Relaxed crystal structures

Fe2V3O8 (Cmc21), relaxed in r2SCAN+U:
{"group": "Cmc2_1", "cell": {"a": 5.963, "b": 10.008, "c": 9.391}, "sites": [["Fe", "4a", 0, 0.1664, 0], ["Fe", "4a", 0, 0.1663, 0.3995], ["V", "4a", 0, 0.3432, 0.6706], ["V", "8b", 0.2405, 0.4195, 0.186], ["O", "4a", 0, 0.0169, 0.554], ["O", "4a", 0, 0.1729, 0.7925], ["O", "4a", 0, 0.3289, 0.2761], ["O", "4a", 0, 0.4869, 0.0709], ["O", "8b", 0.2304, 0.2475, 0.5563], ["O", "8b", 0.2482, 0.0692, 0.2808]]}

Fe3VO6 (Ima2), relaxed in r2SCAN+U:
{"group": "Ima2", "cell": {"a": 5.956, "b": 24.884, "c": 5.929}, "sites": [["Fe", "4b", 0.25, 0.7904, 0.75], ["Fe", "4b", 0.25, 0.0424, 0.2707], ["Fe", "4b", 0.25, 0.1218, 0.7421], ["Fe", "4b", 0.25, 0.918, 0.5209], ["Fe", "4b", 0.25, 0.2487, 0.0012], ["Fe", "4a", 0, 0, 0.7894], ["V", "8c", -0.0063, 0.1625, 0.2422], ["O", "4b", 0.25, 0.8347, 0.4924], ["O", "4b", 0.25, 0.8259, 0.0285], ["O", "4b", 0.25, 0.9972, 0.531], ["O", "4b", 0.25, 1.0057, 1.0006], ["O", "4b", 0.25, 0.1712, 0.4778], ["O", "4b", 0.25, 0.1681, 0.006], ["O", "8c", 0.9968, 0.08, 0.7412], ["O", "8c", 0.997, 0.0883, 0.2826], ["O", "8c", 0.018, 0.2474, 0.2517]]}
